Relaxed structures: In0.9375Ga0.0625As/AlAs0.375Sb0.625 on In0.75Al0.25As(001)

Each layer is strained to the substrate's lattice, and an alloy is one quasirandom cell.

A superlattice of the two layers (Al24As35GaIn23Sb13), relaxed in r2SCAN:
96
Lattice="8.4584 0 0 0 8.4584 0 0 0 36.3294" pbc="T T T"
In 4.193 0.016 0.649
In 4.193 4.214 0.649
In 0.036 0.078 0.715
In 0.036 4.151 0.715
As 6.326 0.021 2.201
As 6.326 4.209 2.201
As 2.134 0.031 2.283
As 2.134 4.198 2.283
In 6.344 6.344 3.745
In 6.322 2.115 3.794
In 2.116 6.344 3.794
In 2.136 2.115 3.882
As 4.244 6.344 5.331
As 8.444 6.344 5.327
As 4.264 2.115 5.421
As 8.424 2.115 5.38
In 4.257 4.263 6.933
In 8.43 4.253 6.919
In 4.257 8.425 6.933
In 8.43 8.435 6.919
As 2.111 4.232 8.442
As 2.111 8.456 8.442
As 6.347 4.331 8.536
As 6.347 8.356 8.536
In 2.114 2.115 9.996
In 6.345 2.115 9.985
In 2.113 6.344 9.997
Ga 6.345 6.344 9.985
As 4.338 6.344 11.445
As 8.35 6.344 11.441
As 4.239 2.115 11.541
As 8.45 2.115 11.542
In 4.272 4.255 13.058
In 8.418 4.259 13.053
In 4.272 8.433 13.058
In 8.418 8.429 13.053
As 2.113 4.259 14.555
As 2.113 8.428 14.555
As 6.349 4.24 14.677
As 6.349 8.448 14.677
In 2.099 2.115 16.073
In 2.119 6.344 16.142
In 6.358 2.115 16.228
In 6.345 6.344 16.259
As 4.164 2.115 17.706
As 0.066 2.115 17.756
As 0.059 6.344 17.78
As 4.177 6.344 17.778
Al 0.126 0.003 19.097
Al 4.113 0.028 19.063
Al 0.126 4.226 19.097
Al 4.113 4.201 19.063
Sb 6.333 0.021 20.52
Sb 6.333 4.208 20.52
As 2.136 0.017 20.559
As 2.136 4.212 20.559
Al 2.195 6.344 21.9
Al 2.127 2.115 21.964
Al 6.238 6.344 22.049
Al 6.341 2.115 22.116
As 0.036 2.115 23.397
As 4.199 2.115 23.401
As 4.181 6.344 23.41
Sb 0.024 6.344 23.459
Al 4.211 0.007 24.767
Al 4.211 4.222 24.767
Al 0.011 0.136 24.888
Al 0.011 4.093 24.888
Sb 2.152 0.045 26.414
Sb 6.302 0.043 26.417
Sb 2.152 4.184 26.414
Sb 6.302 4.186 26.417
Al 2.118 6.344 27.916
Al 2.232 2.115 28.045
Al 6.343 6.344 27.964
Al 6.211 2.115 28.085
Sb 0.023 2.115 29.526
As 4.19 2.115 29.541
Sb 0.034 6.344 29.531
Sb 4.2 6.344 29.529
Al 4.129 0.114 31.005
Al 4.129 4.116 31.005
Al 0.119 0.006 31.118
Al 0.119 4.224 31.118
As 2.164 0.036 32.529
Sb 6.314 0.037 32.522
As 2.164 4.194 32.529
Sb 6.314 4.193 32.522
Al 2.234 6.344 33.851
Al 2.129 2.115 33.963
Al 6.197 6.344 34.034
Al 6.352 2.115 34.143
Sb 0.036 6.344 35.35
As 0.055 2.115 35.382
As 4.193 2.115 35.382
As 4.163 6.344 35.403
